Relaxed crystal structures

MgPt2Ga2Ge (P-4m2), relaxed in r2SCAN:
{"group": "P-4m2", "cell": {"a": 4.21, "c": 6.054}, "sites": [["Ge", "1a", 0, 0, 0], ["Mg", "1b", 0.5, 0.5, 0], ["Ga", "1c", 0.5, 0.5, 0.5], ["Ga", "1d", 0, 0, 0.5], ["Pt", "2g", 0, 0.5, 0.2599]]}

Mg3Pt3Sn2Ge (Imm2), relaxed in r2SCAN:
{"group": "Imm2", "cell": {"a": 4.398, "b": 13.155, "c": 6.222}, "sites": [["Ge", "2a", 0, 0, 0], ["Sn", "4d", 0, 0.3342, -0.0009], ["Mg", "2a", 0, 0, 0.5122], ["Mg", "4d", 0, 0.3322, 0.4962], ["Pt", "2b", 0, 0.5, 0.267], ["Pt", "4d", 0, 0.1598, 0.2404]]}

LiMgIrGe (F-43m), relaxed in PBEsol:
{"group": "F-43m", "cell": {"a": 6.106}, "sites": [["Ge", "4a", 0, 0, 0], ["Mg", "4b", 0.5, 0.5, 0.5], ["Ir", "4c", 0.25, 0.25, 0.25], ["Li", "4d", 0.75, 0.75, 0.75]]}

Mg3Pd3Sn2Ge (Imm2), relaxed in r2SCAN:
{"group": "Imm2", "cell": {"a": 4.402, "b": 13.129, "c": 6.233}, "sites": [["Ge", "2a", 0, 0, 0], ["Sn", "4d", 0, 0.3339, 0.0016], ["Mg", "2a", 0, 0, 0.5163], ["Mg", "4d", 0, 0.3326, 0.4991], ["Pd", "2b", 0, 0.5, 0.2696], ["Pd", "4d", 0, 0.1592, 0.2431]]}

Li3Mg2Pd3Ge3 (P3m1), relaxed in PBEsol:
{"group": "P3m1", "cell": {"a": 4.304, "c": 10.444}, "sites": [["Ge", "1a", 0, 0, 0], ["Pd", "1a", 0, 0, 0.2506], ["Li", "1a", 0, 0, 0.4954], ["Li", "1a", 0, 0, 0.7398], ["Ge", "1c", "2/3", "1/3", 0.3244], ["Pd", "1c", "2/3", "1/3", 0.582], ["Mg", "1c", "2/3", "1/3", 0.8484], ["Ge", "1b", "1/3", "2/3", 0.6499], ["Pd", "1b", "1/3", "2/3", 0.8946], ["Mg", "1b", "1/3", "2/3", 0.1448], ["Li", "1b", "1/3", "2/3", 0.4067]]}

Li5Mg3Pd5Ge5 (R3m), relaxed in PBEsol:
{"group": "R3m", "cell": {"a": 4.283, "c": 52.115}, "sites": [["Ge", "3a", 0, 0, 0], ["Pd", "3a", 0, 0, 0.0488], ["Mg", "3a", 0, 0, 0.0979], ["Li", "3a", 0, 0, 0.1503], ["Ge", "3a", 0, 0, 0.1997], ["Pd", "3a", 0, 0, 0.2498], ["Mg", "3a", 0, 0, 0.3028], ["Ge", "3a", 0, 0, 0.3996], ["Pd", "3a", 0, 0, 0.4516], ["Li", "3a", 0, 0, 0.5006], ["Li", "3a", 0, 0, 0.549], ["Ge", "3a", 0, 0, 0.5977], ["Pd", "3a", 0, 0, 0.6476], ["Mg", "3a", 0, 0, 0.6985], ["Ge", "3a", 0, 0, 0.799], ["Pd", "3a", 0, 0, 0.8493], ["Li", "3a", 0, 0, 0.8988], ["Li", "3a", 0, 0, 0.9478]]}

Li5Mg3Pd5Ge5 (R3m), relaxed in r2SCAN:
{"group": "R3m", "cell": {"a": 4.304, "c": 52.297}, "sites": [["Ge", "3a", 0, 0, 0], ["Pd", "3a", 0, 0, 0.0487], ["Mg", "3a", 0, 0, 0.0977], ["Li", "3a", 0, 0, 0.1502], ["Ge", "3a", 0, 0, 0.1997], ["Pd", "3a", 0, 0, 0.25], ["Mg", "3a", 0, 0, 0.3033], ["Ge", "3a", 0, 0, 0.3995], ["Pd", "3a", 0, 0, 0.4513], ["Li", "3a", 0, 0, 0.5005], ["Li", "3a", 0, 0, 0.549], ["Ge", "3a", 0, 0, 0.5979], ["Pd", "3a", 0, 0, 0.6477], ["Mg", "3a", 0, 0, 0.6986], ["Ge", "3a", 0, 0, 0.7988], ["Pd", "3a", 0, 0, 0.8492], ["Li", "3a", 0, 0, 0.8987], ["Li", "3a", 0, 0, 0.9479]]}

Li3Mg2Pd3Ge3 (P3m1), relaxed in r2SCAN:
{"group": "P3m1", "cell": {"a": 4.323, "c": 10.493}, "sites": [["Ge", "1a", 0, 0, 0], ["Pd", "1a", 0, 0, 0.2498], ["Li", "1a", 0, 0, 0.495], ["Li", "1a", 0, 0, 0.7402], ["Ge", "1c", "2/3", "1/3", 0.3242], ["Pd", "1c", "2/3", "1/3", 0.5834], ["Mg", "1c", "2/3", "1/3", 0.8515], ["Ge", "1b", "1/3", "2/3", 0.6502], ["Pd", "1b", "1/3", "2/3", 0.8942], ["Mg", "1b", "1/3", "2/3", 0.1439], ["Li", "1b", "1/3", "2/3", 0.4063]]}
